Relaxed structures from a DFT study of an adlayer of Cp on Si-terminated tetragonal WSi2(112)

They can include metastable forms and reference structures, such as a clean host or a free molecule. Learned potentials proposed many of the starting structures, and made any amorphous part.

A slab (C10H10Si80W32), relaxed in rev-vdW-DF2 with the first 64 atoms held:
132
Lattice="12.8777 0 0 -0.055 12.8776 0 0 0 27.5" pbc="T T F"
Si 3.079 3.092 6
Si 9.518 3.092 6
Si 6.285 6.311 6
Si 12.723 6.311 6
Si 3.051 9.531 6
Si 9.49 9.531 6
Si 6.257 12.75 6
Si 12.696 12.75 6
Si 5.51 2.3 6.67
Si 11.949 2.3 6.67
Si 2.277 5.519 6.67
Si 8.715 5.519 6.67
Si 5.482 8.739 6.67
Si 11.921 8.739 6.67
Si 2.249 11.958 6.67
Si 8.688 11.958 6.67
W 1.479 1.485 7.322
W 7.918 1.485 7.322
W 4.685 4.705 7.322
W 11.123 4.705 7.322
W 1.451 7.924 7.322
W 7.89 7.924 7.322
W 4.657 11.144 7.322
W 11.096 11.144 7.322
Si 3.887 0.671 7.973
Si 10.326 0.671 7.973
Si 0.654 3.89 7.973
Si 7.093 3.89 7.973
Si 3.86 7.109 7.973
Si 10.299 7.109 7.973
Si 0.626 10.329 7.973
Si 7.065 10.329 7.973
Si 3.085 3.098 8.643
Si 9.524 3.098 8.643
Si 6.29 6.317 8.643
Si 12.729 6.317 8.643
Si 3.057 9.537 8.643
Si 9.496 9.537 8.643
Si 6.263 12.756 8.643
Si 12.702 12.756 8.643
W 5.493 2.283 9.294
W 11.932 2.283 9.294
W 2.26 5.503 9.294
W 8.699 5.503 9.294
W 5.465 8.722 9.294
W 11.904 8.722 9.294
W 2.232 11.941 9.294
W 8.671 11.941 9.294
Si 1.462 1.469 9.946
Si 7.901 1.469 9.946
Si 4.668 4.688 9.946
Si 11.107 4.688 9.946
Si 1.435 7.907 9.946
Si 7.874 7.907 9.946
Si 4.64 11.127 9.946
Si 11.079 11.127 9.946
Si 3.893 0.676 10.616
Si 10.332 0.676 10.616
Si 0.66 3.896 10.616
Si 7.099 3.896 10.616
Si 3.866 7.115 10.616
Si 10.304 7.115 10.616
Si 0.632 10.335 10.616
Si 7.071 10.335 10.616
W 3.089 3.106 11.242
W 12.682 12.745 11.224
W 9.52 3.091 11.276
W 6.286 6.314 11.264
W 12.716 6.313 11.254
W 3.062 9.531 11.273
W 9.488 9.534 11.271
W 6.262 12.749 11.258
Si 5.508 2.296 11.877
Si 11.96 2.279 11.874
Si 2.269 5.524 11.869
Si 8.706 5.528 11.875
Si 5.492 8.727 11.875
Si 11.927 8.736 11.877
Si 2.226 11.974 11.878
Si 8.691 11.952 11.871
Si 11.094 11.143 12.689
Si 7.893 1.476 12.763
Si 4.662 4.692 12.751
Si 11.112 4.676 12.774
Si 1.415 7.912 12.787
Si 7.868 7.901 12.82
Si 4.627 11.136 12.751
Si 1.349 1.358 12.941
W 0.649 10.373 13.142
W 3.909 0.697 13.168
W 10.376 0.7 13.185
W 0.678 3.92 13.167
W 7.122 3.915 13.181
W 3.881 7.143 13.188
W 10.336 7.134 13.169
W 7.101 10.368 13.189
Si 3.03 3.064 13.839
Si 9.539 3.054 13.899
Si 6.271 6.307 13.885
Si 12.686 6.32 13.878
Si 9.493 9.526 13.868
Si 2.979 9.556 13.897
Si 6.213 12.76 13.868
Si 12.52 12.557 14.169
Si 2.277 5.567 14.347
Si 5.453 2.423 14.37
Si 8.85 5.485 14.353
Si 5.385 8.937 14.354
Si 8.648 12.122 14.353
Si 12.147 2.243 14.491
Si 11.892 8.9 14.493
Si 2.167 12.147 14.484
C 12.869 0.001 16.07
C 12.631 1.52 16.282
C 1.451 12.631 16.287
H 1.281 8.176 16.514
C 11.939 8.707 16.463
C 2.031 1.078 16.728
C 1.081 2.035 16.724
C 0.255 7.862 16.704
H 12.167 12.247 16.698
H 11.981 9.753 16.805
C 10.801 7.877 16.904
H 9.761 8.197 16.876
H 3.081 1.244 16.976
H 11.801 1.749 16.972
H 1.259 3.085 16.965
H 1.68 11.799 16.973
C 12.711 6.637 17.152
C 11.27 6.647 17.274
H 0.476 5.785 17.373
H 10.663 5.798 17.587

A slab (C10H10Si80W32), relaxed in rev-vdW-DF2 with the first 64 atoms held:
132
Lattice="12.8777 0 0 -0.055 12.8776 0 0 0 27.5" pbc="T T F"
Si 3.079 3.092 6
Si 9.518 3.092 6
Si 6.285 6.311 6
Si 12.723 6.311 6
Si 3.051 9.531 6
Si 9.49 9.531 6
Si 6.257 12.75 6
Si 12.696 12.75 6
Si 5.51 2.3 6.67
Si 11.949 2.3 6.67
Si 2.277 5.519 6.67
Si 8.715 5.519 6.67
Si 5.482 8.739 6.67
Si 11.921 8.739 6.67
Si 2.249 11.958 6.67
Si 8.688 11.958 6.67
W 1.479 1.485 7.322
W 7.918 1.485 7.322
W 4.685 4.705 7.322
W 11.123 4.705 7.322
W 1.451 7.924 7.322
W 7.89 7.924 7.322
W 4.657 11.144 7.322
W 11.096 11.144 7.322
Si 3.887 0.671 7.973
Si 10.326 0.671 7.973
Si 0.654 3.89 7.973
Si 7.093 3.89 7.973
Si 3.86 7.109 7.973
Si 10.299 7.109 7.973
Si 0.626 10.329 7.973
Si 7.065 10.329 7.973
Si 3.085 3.098 8.643
Si 9.524 3.098 8.643
Si 6.29 6.317 8.643
Si 12.729 6.317 8.643
Si 3.057 9.537 8.643
Si 9.496 9.537 8.643
Si 6.263 12.756 8.643
Si 12.702 12.756 8.643
W 5.493 2.283 9.294
W 11.932 2.283 9.294
W 2.26 5.503 9.294
W 8.699 5.503 9.294
W 5.465 8.722 9.294
W 11.904 8.722 9.294
W 2.232 11.941 9.294
W 8.671 11.941 9.294
Si 1.462 1.469 9.946
Si 7.901 1.469 9.946
Si 4.668 4.688 9.946
Si 11.107 4.688 9.946
Si 1.435 7.907 9.946
Si 7.874 7.907 9.946
Si 4.64 11.127 9.946
Si 11.079 11.127 9.946
Si 3.893 0.676 10.616
Si 10.332 0.676 10.616
Si 0.66 3.896 10.616
Si 7.099 3.896 10.616
Si 3.866 7.115 10.616
Si 10.304 7.115 10.616
Si 0.632 10.335 10.616
Si 7.071 10.335 10.616
W 3.041 9.521 11.229
W 6.267 12.763 11.244
W 3.08 3.094 11.253
W 9.518 3.094 11.259
W 6.289 6.313 11.276
W 12.72 6.316 11.259
W 9.495 9.526 11.259
W 12.699 12.753 11.278
Si 5.502 2.301 11.877
Si 11.943 2.311 11.872
Si 2.277 5.521 11.875
Si 8.728 5.505 11.869
Si 11.926 8.729 11.87
Si 5.46 8.75 11.873
Si 2.259 11.939 11.873
Si 8.687 11.952 11.872
Si 7.898 1.471 12.744
Si 1.435 7.916 12.718
Si 7.861 7.913 12.749
Si 1.463 1.47 12.772
Si 4.666 4.686 12.767
Si 11.1 4.667 12.837
Si 11.072 11.135 12.759
Si 4.528 11.019 12.935
W 3.908 0.696 13.168
W 10.354 0.698 13.173
W 0.688 3.909 13.163
W 7.127 3.917 13.19
W 10.332 7.147 13.191
W 3.893 7.155 13.178
W 0.67 10.366 13.181
W 7.088 10.353 13.165
Si 6.208 12.715 13.845
Si 3.059 3.074 13.864
Si 9.517 3.064 13.896
Si 6.238 6.342 13.896
Si 12.709 6.302 13.865
Si 9.443 9.534 13.871
Si 12.705 12.74 13.888
Si 2.886 9.371 14.135
Si 8.63 5.695 14.341
Si 8.646 12.074 14.349
Si 5.548 2.317 14.367
Si 2.301 5.579 14.357
Si 11.872 8.921 14.355
Si 12.056 2.276 14.483
Si 5.418 8.944 14.494
Si 2.415 11.921 14.49
C 3.164 9.669 16.042
C 4.678 9.428 16.279
C 2.91 11.183 16.273
C 11.897 2.366 16.456
H 11.128 4.514 16.478
H 2.513 9.016 16.642
C 10.924 3.462 16.673
C 5.189 10.756 16.727
C 4.232 11.706 16.724
H 0.057 2.53 16.783
H 11.628 0.152 16.906
C 11.196 1.152 16.917
H 4.898 8.598 16.971
H 6.236 10.93 16.983
H 2.078 11.394 16.967
H 4.398 12.755 16.977
C 9.748 2.915 17.122
C 9.918 1.488 17.271
H 8.826 3.46 17.323
H 9.14 0.796 17.591

A slab (C15H15Si80W32), relaxed in rev-vdW-DF2 with the first 64 atoms held:
142
Lattice="12.8777 0 0 -0.055 12.8776 0 0 0 27.5" pbc="T T F"
Si 3.079 3.092 6
Si 9.518 3.092 6
Si 6.285 6.311 6
Si 12.723 6.311 6
Si 3.051 9.531 6
Si 9.49 9.531 6
Si 6.257 12.75 6
Si 12.696 12.75 6
Si 5.51 2.3 6.67
Si 11.949 2.3 6.67
Si 2.277 5.519 6.67
Si 8.715 5.519 6.67
Si 5.482 8.739 6.67
Si 11.921 8.739 6.67
Si 2.249 11.958 6.67
Si 8.688 11.958 6.67
W 1.479 1.485 7.322
W 7.918 1.485 7.322
W 4.685 4.705 7.322
W 11.123 4.705 7.322
W 1.451 7.924 7.322
W 7.89 7.924 7.322
W 4.657 11.144 7.322
W 11.096 11.144 7.322
Si 3.887 0.671 7.973
Si 10.326 0.671 7.973
Si 0.654 3.89 7.973
Si 7.093 3.89 7.973
Si 3.86 7.109 7.973
Si 10.299 7.109 7.973
Si 0.626 10.329 7.973
Si 7.065 10.329 7.973
Si 3.085 3.098 8.643
Si 9.524 3.098 8.643
Si 6.29 6.317 8.643
Si 12.729 6.317 8.643
Si 3.057 9.537 8.643
Si 9.496 9.537 8.643
Si 6.263 12.756 8.643
Si 12.702 12.756 8.643
W 5.493 2.283 9.294
W 11.932 2.283 9.294
W 2.26 5.503 9.294
W 8.699 5.503 9.294
W 5.465 8.722 9.294
W 11.904 8.722 9.294
W 2.232 11.941 9.294
W 8.671 11.941 9.294
Si 1.462 1.469 9.946
Si 7.901 1.469 9.946
Si 4.668 4.688 9.946
Si 11.107 4.688 9.946
Si 1.435 7.907 9.946
Si 7.874 7.907 9.946
Si 4.64 11.127 9.946
Si 11.079 11.127 9.946
Si 3.893 0.676 10.616
Si 10.332 0.676 10.616
Si 0.66 3.896 10.616
Si 7.099 3.896 10.616
Si 3.866 7.115 10.616
Si 10.304 7.115 10.616
Si 0.632 10.335 10.616
Si 7.071 10.335 10.616
W 6.255 12.739 11.234
W 12.687 12.742 11.225
W 3.102 3.109 11.267
W 9.524 3.104 11.258
W 6.291 6.319 11.254
W 12.728 6.328 11.287
W 3.056 9.53 11.272
W 9.491 9.538 11.284
Si 5.521 2.282 11.883
Si 11.954 2.279 11.888
Si 2.271 5.519 11.892
Si 8.703 5.524 11.881
Si 5.492 8.732 11.883
Si 11.922 8.737 11.901
Si 2.235 11.969 11.892
Si 8.671 11.969 11.89
Si 4.68 4.686 12.746
Si 11.108 4.665 12.667
Si 4.642 11.153 12.673
Si 11.091 11.156 12.661
Si 1.43 7.903 12.759
Si 7.877 7.915 12.823
Si 1.372 1.379 12.94
Si 7.804 1.373 12.93
W 3.925 0.696 13.144
W 10.372 0.691 13.146
W 0.676 3.918 13.136
W 0.643 10.389 13.142
W 7.112 3.913 13.16
W 3.892 7.125 13.16
W 10.348 7.135 13.166
W 7.096 10.387 13.181
Si 9.515 3.011 13.871
Si 3.06 3.058 13.88
Si 6.262 6.284 13.866
Si 2.966 9.544 13.895
Si 9.494 9.547 13.896
Si 12.533 6.095 14.026
Si 6.064 12.584 14.137
Si 12.493 12.555 14.16
Si 8.861 5.442 14.342
Si 5.371 8.929 14.339
Si 12.124 2.248 14.487
Si 5.625 2.267 14.482
Si 2.321 5.543 14.473
Si 11.998 8.805 14.49
Si 2.195 12.154 14.492
Si 8.656 12.154 14.5
C 0.055 6.5 15.885
C 6.432 0.027 16.032
C 12.867 0.002 16.058
C 1.549 6.217 16.182
C 12.652 7.992 16.189
C 6.173 1.54 16.258
C 12.615 1.515 16.279
C 1.449 12.64 16.28
C 7.889 12.663 16.27
H 12.251 5.819 16.423
C 2.068 7.555 16.601
C 1.112 8.507 16.61
H 5.726 12.251 16.634
C 2.018 1.09 16.722
C 8.454 1.118 16.704
C 1.06 2.04 16.721
C 7.498 2.069 16.691
H 12.165 12.231 16.67
H 7.665 3.122 16.931
H 3.116 7.726 16.858
H 1.283 9.552 16.875
H 3.067 1.266 16.968
H 9.502 1.296 16.955
H 11.788 1.738 16.975
H 5.358 1.754 16.972
H 1.227 3.091 16.967
H 1.706 5.442 16.953
H 11.868 8.145 16.952
H 1.678 11.818 16.98
H 8.107 11.843 16.975

A slab (C15H15Si80W32), relaxed in rev-vdW-DF2 with the first 64 atoms held:
142
Lattice="12.8777 0 0 -0.055 12.8776 0 0 0 27.5" pbc="T T F"
Si 3.079 3.092 6
Si 9.518 3.092 6
Si 6.285 6.311 6
Si 12.723 6.311 6
Si 3.051 9.531 6
Si 9.49 9.531 6
Si 6.257 12.75 6
Si 12.696 12.75 6
Si 5.51 2.3 6.67
Si 11.949 2.3 6.67
Si 2.277 5.519 6.67
Si 8.715 5.519 6.67
Si 5.482 8.739 6.67
Si 11.921 8.739 6.67
Si 2.249 11.958 6.67
Si 8.688 11.958 6.67
W 1.479 1.485 7.322
W 7.918 1.485 7.322
W 4.685 4.705 7.322
W 11.123 4.705 7.322
W 1.451 7.924 7.322
W 7.89 7.924 7.322
W 4.657 11.144 7.322
W 11.096 11.144 7.322
Si 3.887 0.671 7.973
Si 10.326 0.671 7.973
Si 0.654 3.89 7.973
Si 7.093 3.89 7.973
Si 3.86 7.109 7.973
Si 10.299 7.109 7.973
Si 0.626 10.329 7.973
Si 7.065 10.329 7.973
Si 3.085 3.098 8.643
Si 9.524 3.098 8.643
Si 6.29 6.317 8.643
Si 12.729 6.317 8.643
Si 3.057 9.537 8.643
Si 9.496 9.537 8.643
Si 6.263 12.756 8.643
Si 12.702 12.756 8.643
W 5.493 2.283 9.294
W 11.932 2.283 9.294
W 2.26 5.503 9.294
W 8.699 5.503 9.294
W 5.465 8.722 9.294
W 11.904 8.722 9.294
W 2.232 11.941 9.294
W 8.671 11.941 9.294
Si 1.462 1.469 9.946
Si 7.901 1.469 9.946
Si 4.668 4.688 9.946
Si 11.107 4.688 9.946
Si 1.435 7.907 9.946
Si 7.874 7.907 9.946
Si 4.64 11.127 9.946
Si 11.079 11.127 9.946
Si 3.893 0.676 10.616
Si 10.332 0.676 10.616
Si 0.66 3.896 10.616
Si 7.099 3.896 10.616
Si 3.866 7.115 10.616
Si 10.304 7.115 10.616
Si 0.632 10.335 10.616
Si 7.071 10.335 10.616
W 12.71 6.307 11.229
W 12.687 12.742 11.221
W 3.097 3.107 11.256
W 9.515 3.102 11.271
W 6.294 6.311 11.258
W 3.065 9.546 11.256
W 9.492 9.533 11.277
W 6.263 12.749 11.257
Si 5.523 2.289 11.866
Si 11.963 2.281 11.889
Si 2.255 5.533 11.877
Si 8.706 5.532 11.876
Si 5.496 8.726 11.872
Si 11.932 8.723 11.885
Si 2.225 11.971 11.88
Si 8.685 11.968 11.885
Si 4.662 4.701 12.746
Si 11.133 4.69 12.68
Si 4.629 11.143 12.743
Si 11.105 11.145 12.66
Si 7.91 1.457 12.816
Si 7.875 7.911 12.826
Si 1.361 1.366 12.937
Si 1.335 7.806 12.93
W 10.38 0.688 13.145
W 0.679 3.928 13.143
W 0.646 10.373 13.148
W 3.913 0.696 13.169
W 7.126 3.922 13.192
W 3.877 7.135 13.161
W 10.354 7.147 13.186
W 7.087 10.368 13.171
Si 9.556 3.02 13.886
Si 3.002 3.096 13.867
Si 6.255 6.302 13.872
Si 2.96 9.526 13.871
Si 9.51 9.526 13.878
Si 6.246 12.716 13.884
Si 12.56 6.122 14.145
Si 12.491 12.542 14.184
Si 5.421 2.429 14.319
Si 8.922 5.437 14.343
Si 5.363 8.92 14.325
Si 12.17 2.232 14.491
Si 2.222 5.667 14.477
Si 12.142 8.702 14.503
Si 8.86 11.91 14.491
Si 2.172 12.137 14.476
C -0.01 6.426 16.046
C -0.054 12.856 16.079
C 12.631 1.494 16.293
C 1.505 6.175 16.268
C 12.624 7.939 16.282
C 1.467 12.623 16.279
H 8.106 1.314 16.481
C 8.622 11.983 16.46
C 7.807 0.284 16.674
C 2.036 1.072 16.724
C 1.075 2.017 16.739
H 12.219 5.775 16.652
C 2.027 7.498 16.716
C 1.074 8.451 16.729
H 12.199 12.211 16.717
H 9.66 12.047 16.822
H 8.141 9.799 16.877
C 7.803 10.834 16.894
H 3.088 1.251 16.96
H 11.793 1.724 16.973
H 1.24 3.067 16.991
H 1.727 5.35 16.967
H 3.078 7.665 16.962
H 11.795 8.156 16.976
H 1.246 9.498 16.987
H 1.708 11.795 16.968
C 6.525 12.722 17.102
C 6.558 11.284 17.237
H 5.712 0.474 17.298
H 5.712 10.665 17.536

A slab (C15H15Si80W32), relaxed in rev-vdW-DF2 with the first 64 atoms held:
142
Lattice="12.8777 0 0 -0.055 12.8776 0 0 0 27.5" pbc="T T F"
Si 3.079 3.092 6
Si 9.518 3.092 6
Si 6.285 6.311 6
Si 12.723 6.311 6
Si 3.051 9.531 6
Si 9.49 9.531 6
Si 6.257 12.75 6
Si 12.696 12.75 6
Si 5.51 2.3 6.67
Si 11.949 2.3 6.67
Si 2.277 5.519 6.67
Si 8.715 5.519 6.67
Si 5.482 8.739 6.67
Si 11.921 8.739 6.67
Si 2.249 11.958 6.67
Si 8.688 11.958 6.67
W 1.479 1.485 7.322
W 7.918 1.485 7.322
W 4.685 4.705 7.322
W 11.123 4.705 7.322
W 1.451 7.924 7.322
W 7.89 7.924 7.322
W 4.657 11.144 7.322
W 11.096 11.144 7.322
Si 3.887 0.671 7.973
Si 10.326 0.671 7.973
Si 0.654 3.89 7.973
Si 7.093 3.89 7.973
Si 3.86 7.109 7.973
Si 10.299 7.109 7.973
Si 0.626 10.329 7.973
Si 7.065 10.329 7.973
Si 3.085 3.098 8.643
Si 9.524 3.098 8.643
Si 6.29 6.317 8.643
Si 12.729 6.317 8.643
Si 3.057 9.537 8.643
Si 9.496 9.537 8.643
Si 6.263 12.756 8.643
Si 12.702 12.756 8.643
W 5.493 2.283 9.294
W 11.932 2.283 9.294
W 2.26 5.503 9.294
W 8.699 5.503 9.294
W 5.465 8.722 9.294
W 11.904 8.722 9.294
W 2.232 11.941 9.294
W 8.671 11.941 9.294
Si 1.462 1.469 9.946
Si 7.901 1.469 9.946
Si 4.668 4.688 9.946
Si 11.107 4.688 9.946
Si 1.435 7.907 9.946
Si 7.874 7.907 9.946
Si 4.64 11.127 9.946
Si 11.079 11.127 9.946
Si 3.893 0.676 10.616
Si 10.332 0.676 10.616
Si 0.66 3.896 10.616
Si 7.099 3.896 10.616
Si 3.866 7.115 10.616
Si 10.304 7.115 10.616
Si 0.632 10.335 10.616
Si 7.071 10.335 10.616
W 12.708 6.307 11.226
W 12.683 12.744 11.23
W 3.093 3.103 11.254
W 9.517 3.095 11.273
W 6.295 6.311 11.265
W 3.068 9.547 11.257
W 9.496 9.533 11.265
W 6.264 12.761 11.256
Si 5.519 2.288 11.874
Si 11.961 2.283 11.886
Si 2.257 5.532 11.883
Si 8.706 5.53 11.875
Si 5.484 8.738 11.876
Si 11.928 8.723 11.883
Si 2.233 11.967 11.88
Si 8.687 11.972 11.875
Si 4.655 4.704 12.739
Si 11.13 4.69 12.682
Si 11.104 11.132 12.682
Si 7.904 1.474 12.797
Si 7.864 7.912 12.823
Si 4.639 11.127 12.783
Si 1.368 1.364 12.93
Si 1.333 7.806 12.932
W 0.679 3.933 13.143
W 3.874 7.134 13.147
W 0.653 10.364 13.141
W 7.084 10.363 13.147
W 3.906 0.692 13.168
W 10.386 0.705 13.182
W 7.118 3.932 13.191
W 10.347 7.148 13.185
Si 9.556 3.046 13.887
Si 2.993 3.095 13.868
Si 6.236 6.306 13.876
Si 3.005 9.497 13.86
Si 9.503 9.501 13.872
Si 6.23 12.726 13.875
Si 12.554 6.12 14.144
Si 12.531 12.552 14.148
Si 5.396 2.458 14.334
Si 8.911 5.443 14.34
Si 8.805 11.922 14.34
Si 12.206 2.241 14.504
Si 2.216 5.706 14.493
Si 12.149 8.693 14.499
Si 5.507 8.807 14.484
Si 2.213 12.066 14.475
C 12.829 6.415 16.05
C -0.018 12.846 16.047
C 12.682 1.482 16.286
C 1.463 6.168 16.289
C 12.579 7.927 16.287
C 1.497 12.585 16.265
C 5.611 8.759 16.466
H 12.173 5.761 16.645
H 7.801 8.169 16.643
C 2.084 1.027 16.713
C 1.136 1.986 16.729
H 5.127 7.814 16.747
H 12.21 12.197 16.654
C 1.968 7.483 16.777
C 1.014 8.435 16.778
C 7.041 8.936 16.787
C 4.978 10.042 16.849
H 3.91 10.244 16.788
H 3.137 1.188 16.956
H 11.855 1.706 16.981
H 1.316 3.031 16.988
H 1.679 5.326 16.968
H 11.728 8.14 16.956
H 1.711 11.76 16.966
H 3.005 7.648 17.071
H 1.175 9.478 17.061
C 7.236 10.227 17.199
C 5.963 10.912 17.231
H 8.195 10.678 17.456
H 5.818 11.955 17.515

A slab (C15H15Si80W32), relaxed in rev-vdW-DF2 with the first 64 atoms held:
142
Lattice="12.8777 0 0 -0.055 12.8776 0 0 0 27.5" pbc="T T F"
Si 3.079 3.092 6
Si 9.518 3.092 6
Si 6.285 6.311 6
Si 12.723 6.311 6
Si 3.051 9.531 6
Si 9.49 9.531 6
Si 6.257 12.75 6
Si 12.696 12.75 6
Si 5.51 2.3 6.67
Si 11.949 2.3 6.67
Si 2.277 5.519 6.67
Si 8.715 5.519 6.67
Si 5.482 8.739 6.67
Si 11.921 8.739 6.67
Si 2.249 11.958 6.67
Si 8.688 11.958 6.67
W 1.479 1.485 7.322
W 7.918 1.485 7.322
W 4.685 4.705 7.322
W 11.123 4.705 7.322
W 1.451 7.924 7.322
W 7.89 7.924 7.322
W 4.657 11.144 7.322
W 11.096 11.144 7.322
Si 3.887 0.671 7.973
Si 10.326 0.671 7.973
Si 0.654 3.89 7.973
Si 7.093 3.89 7.973
Si 3.86 7.109 7.973
Si 10.299 7.109 7.973
Si 0.626 10.329 7.973
Si 7.065 10.329 7.973
Si 3.085 3.098 8.643
Si 9.524 3.098 8.643
Si 6.29 6.317 8.643
Si 12.729 6.317 8.643
Si 3.057 9.537 8.643
Si 9.496 9.537 8.643
Si 6.263 12.756 8.643
Si 12.702 12.756 8.643
W 5.493 2.283 9.294
W 11.932 2.283 9.294
W 2.26 5.503 9.294
W 8.699 5.503 9.294
W 5.465 8.722 9.294
W 11.904 8.722 9.294
W 2.232 11.941 9.294
W 8.671 11.941 9.294
Si 1.462 1.469 9.946
Si 7.901 1.469 9.946
Si 4.668 4.688 9.946
Si 11.107 4.688 9.946
Si 1.435 7.907 9.946
Si 7.874 7.907 9.946
Si 4.64 11.127 9.946
Si 11.079 11.127 9.946
Si 3.893 0.676 10.616
Si 10.332 0.676 10.616
Si 0.66 3.896 10.616
Si 7.099 3.896 10.616
Si 3.866 7.115 10.616
Si 10.304 7.115 10.616
Si 0.632 10.335 10.616
Si 7.071 10.335 10.616
W 6.253 12.734 11.226
W 12.69 12.738 11.23
W 3.09 3.107 11.254
W 9.534 3.109 11.257
W 6.284 6.322 11.265
W 12.734 6.318 11.256
W 3.054 9.531 11.273
W 9.492 9.537 11.264
Si 5.522 2.28 11.884
Si 11.957 2.284 11.88
Si 2.265 5.529 11.874
Si 8.715 5.522 11.877
Si 5.493 8.73 11.876
Si 11.934 8.738 11.875
Si 2.232 11.971 11.886
Si 8.672 11.966 11.883
Si 4.684 4.675 12.739
Si 4.642 11.149 12.682
Si 11.084 11.152 12.682
Si 11.107 4.686 12.783
Si 1.44 7.91 12.797
Si 7.878 7.898 12.823
Si 1.358 1.374 12.93
Si 7.801 1.367 12.932
W 3.93 0.696 13.143
W 10.361 0.698 13.141
W 7.117 3.905 13.147
W 10.333 7.129 13.146
W 0.676 3.909 13.168
W 3.901 7.135 13.191
W 0.66 10.389 13.182
W 7.104 10.377 13.185
Si 3.082 3.006 13.868
Si 9.484 3.046 13.861
Si 6.278 6.263 13.876
Si 12.699 6.285 13.874
Si 9.46 9.543 13.872
Si 3.005 9.569 13.887
Si 6.066 12.579 14.144
Si 12.498 12.585 14.149
Si 2.437 5.406 14.334
Si 5.404 8.936 14.34
Si 11.885 8.855 14.341
Si 5.697 2.24 14.493
Si 12.055 2.265 14.475
Si 8.782 5.547 14.485
Si 2.188 12.217 14.504
Si 8.641 12.185 14.499
C 12.845 0.038 16.048
C 6.361 12.856 16.05
C 6.163 1.489 16.289
C 12.577 1.552 16.265
C 7.874 12.612 16.288
C 1.427 12.69 16.287
C 8.734 5.647 16.467
H 8.102 7.826 16.641
H 5.709 12.198 16.645
C 1.98 1.146 16.729
C 1.016 2.09 16.713
H 7.798 5.146 16.746
H 12.144 12.263 16.655
C 8.432 1.049 16.779
C 7.476 1.999 16.778
H 10.251 3.975 16.791
C 8.884 7.081 16.787
C 10.028 5.039 16.852
H 3.024 1.331 16.989
H 5.32 1.702 16.968
H 11.751 1.762 16.966
H 1.172 3.143 16.957
H 8.09 11.762 16.955
H 1.655 11.864 16.981
H 9.474 1.215 17.062
H 7.637 3.037 17.072
C 10.879 6.04 17.235
C 10.17 7.3 17.2
H 11.923 5.916 17.522
H 10.602 8.267 17.458
